Relaxed crystal structures

BaCaS2 (P63/mmc), relaxed in r2SCAN:
{"group": "P6_3/mmc", "cell": {"a": 4.158, "c": 15.115}, "sites": [["Ba", "2a", 0, 0, 0], ["Ca", "2b", 0, 0, 0.25], ["S", "4f", "1/3", "2/3", 0.1351]]}

BaCaS2 (Fd-3m), relaxed in r2SCAN:
{"group": "Fd-3m", "origin": 2, "cell": {"a": 12.129}, "sites": [["Ba", "16c", 0, 0, 0], ["Ca", "16d", 0.5, 0.5, 0.5], ["S", "32e", 0.2591, 0.2591, 0.2591]]}

BaCaS2 (P4/n), relaxed in r2SCAN:
{"group": "P4/n", "origin": 2, "cell": {"a": 8.987, "c": 28.103}, "sites": [["Ba", "2c", 0.25, 0.25, 0.0006], ["Ba", "2a", 0.25, 0.75, 0], ["S", "4d", 0, 0, 0], ["S", "2c", 0.25, 0.25, 0.1166], ["S", "2c", 0.25, 0.25, 0.8871], ["S", "4f", 0.25, 0.75, 0.1153], ["Ba", "8g", -0.0014, -0.0007, 0.115], ["Ba", "2c", 0.25, 0.25, 0.2268], ["Ba", "2c", 0.25, 0.25, 0.7729], ["Ba", "4f", 0.25, 0.75, 0.2286], ["S", "8g", -0.0109, 1.0054, 0.2282], ["Ca", "2c", 0.25, 0.25, 0.358], ["Ca", "8g", 0.6356, 0.4558, 0.3471], ["S", "2c", 0.25, 0.25, 0.6559], ["S", "8g", 0.1599, 0.9463, 0.348], ["S", "2c", 0.25, 0.25, 0.4528], ["S", "8g", 0.6482, 0.452, 0.4487], ["Ca", "2c", 0.25, 0.25, 0.5528], ["Ca", "8g", 0.151, 0.9464, 0.4492]]}

BaCaS2 (P-3m1), relaxed in r2SCAN:
{"group": "P-3m1", "cell": {"a": 4.274, "c": 126.906}, "sites": [["S", "1a", 0, 0, 0], ["Ba", "2d", "1/3", "2/3", 0.0154], ["S", "2d", "2/3", "1/3", 0.0308], ["Ba", "2c", 0, 0, 0.0461], ["S", "2d", "1/3", "2/3", 0.0615], ["Ba", "2d", "2/3", "1/3", 0.0769], ["S", "2c", 0, 0, 0.0923], ["Ba", "2d", "1/3", "2/3", 0.1077], ["S", "2d", "2/3", "1/3", 0.123], ["Ba", "2c", 0, 0, 0.1384], ["S", "2d", "1/3", "2/3", 0.1538], ["Ba", "2d", "2/3", "1/3", 0.1692], ["S", "2c", 0, 0, 0.1845], ["Ba", "2d", "1/3", "2/3", 0.1999], ["S", "2d", "2/3", "1/3", 0.2153], ["Ba", "2c", 0, 0, 0.2307], ["S", "2d", "1/3", "2/3", 0.2461], ["Ba", "2d", "2/3", "1/3", 0.2614], ["S", "2c", 0, 0, 0.2768], ["Ca", "2d", "1/3", "2/3", 0.2892], ["S", "2d", "2/3", "1/3", 0.3016], ["Ca", "2c", 0, 0, 0.314], ["S", "2d", "1/3", "2/3", 0.3264], ["Ca", "2d", "2/3", "1/3", 0.3388], ["S", "2c", 0, 0, 0.3512], ["Ca", "2d", "1/3", "2/3", 0.3636], ["S", "2d", "2/3", "1/3", 0.376], ["Ca", "2c", 0, 0, 0.3884], ["S", "2d", "1/3", "2/3", 0.4008], ["Ca", "2d", "2/3", "1/3", 0.4132], ["S", "2c", 0, 0, 0.4256], ["Ca", "2d", "1/3", "2/3", 0.438], ["S", "2d", "2/3", "1/3", 0.4504], ["Ca", "2c", 0, 0, 0.4628], ["S", "2d", "1/3", "2/3", 0.4752], ["Ca", "2d", "2/3", "1/3", 0.4876], ["S", "1b", 0, 0, 0.5]]}

BaCaS2 (Pnma), relaxed in r2SCAN:
{"group": "Pnma", "cell": {"a": 7.394, "b": 4.293, "c": 14.342}, "sites": [["Ba", "4c", 0.4081, 0.75, 0.1421], ["Ca", "4c", 0.9122, 0.25, 0.1061], ["S", "4c", 0.7689, 0.75, 0.0097], ["S", "4c", 0.1548, 0.25, 0.2531]]}

BaCaS2 (C2/m), relaxed in r2SCAN:
{"group": "C2/m", "cell": {"a": 15.11, "b": 4.288, "c": 7.388, "beta": 107.86}, "sites": [["Ba", "4i", 0.6076, 0, 0.3215], ["Ca", "4i", 0.144, 0, 0.845], ["S", "4i", 0.7399, 0, 0.7619], ["S", "2a", 0, 0, 0], ["S", "2c", 0, 0, 0.5]]}

BaCaS2 (I41/amd), relaxed in r2SCAN:
{"group": "I4_1/amd", "origin": 1, "cell": {"a": 6.14, "c": 12.047}, "sites": [["Ba", "4a", 0, 0, 0], ["Ca", "4b", 0, 0, 0.5], ["S", "8e", 0, 0, 0.2657]]}

BaCaS2 (R-3m), relaxed in r2SCAN:
{"group": "R-3m", "cell": {"a": 4.274, "c": 42.28}, "sites": [["Ba", "6c", 0, 0, 0.3795], ["Ca", "6c", 0, 0, 0.1294], ["S", "3a", 0, 0, 0], ["S", "3b", 0, 0, 0.5], ["S", "6c", 0, 0, 0.241]]}

BaCaS2 (Pmmn), relaxed in r2SCAN:
{"group": "Pmmn", "origin": 2, "cell": {"a": 4.235, "b": 6.154, "c": 8.632}, "sites": [["Ba", "2a", 0.25, 0.25, 0.1323], ["Ca", "2a", 0.25, 0.25, 0.6173], ["S", "2b", 0.25, 0.75, 0.1491], ["S", "2b", 0.25, 0.75, 0.6036]]}

BaCaS2 (C2/m), relaxed in r2SCAN:
{"group": "C2/m", "cell": {"a": 14.206, "b": 4.282, "c": 7.512, "beta": 100.3}, "sites": [["Ba", "4i", 0.3711, 0, 0.1282], ["Ca", "4i", 0.1244, 0, 0.3808], ["S", "4i", 0.7408, 0, 0.2791], ["S", "2a", 0, 0, 0], ["S", "2d", 0.5, 0, 0.5]]}
